Relaxed crystal structures

Cu2CdSiTe4 (Pmn21), relaxed in r2SCAN:
{"group": "Pmn2_1", "cell": {"a": 8.628, "b": 7.354, "c": 7.063}, "sites": [["Cu", "4b", 0.2518, 0.3273, 0], ["Cd", "2a", 0, 0.846, -0.0027], ["Si", "2a", 0, 0.1742, 0.4952], ["Te", "2a", 0, 0.2044, 0.8559], ["Te", "2a", 0, 0.841, 0.3988], ["Te", "4b", 0.2327, 0.3457, 0.3637]]}

Cu2CdSiTe4 (Pc), relaxed in r2SCAN:
{"group": "Pn", "cell": {"a": 8.531, "b": 7.433, "c": 7.077, "beta": 90}, "sites": [["Cu", "2a", 0.25, 0.3238, 0], ["Cu", "2a", -0.0025, 0.8449, 0.9934], ["Cd", "2a", 0.7432, 0.3285, 1.0015], ["Si", "2a", 0.9958, 0.1695, 0.4948], ["Te", "2a", 0.0132, 0.1637, 0.8546], ["Te", "2a", 0.9801, 0.8538, 0.3586], ["Te", "2a", 0.2456, 0.3127, 0.3632], ["Te", "2a", 0.747, 0.3418, 0.4008]]}

Cu2ZnSiSe4 (P-42m), relaxed in r2SCAN:
{"group": "P-42m", "cell": {"a": 5.5, "c": 5.581}, "sites": [["Cu", "2f", 0.5, 0, 0.5], ["Zn", "1a", 0, 0, 0], ["Si", "1d", 0.5, 0.5, 0], ["Se", "4n", 0.2603, 0.2603, 0.2484]]}
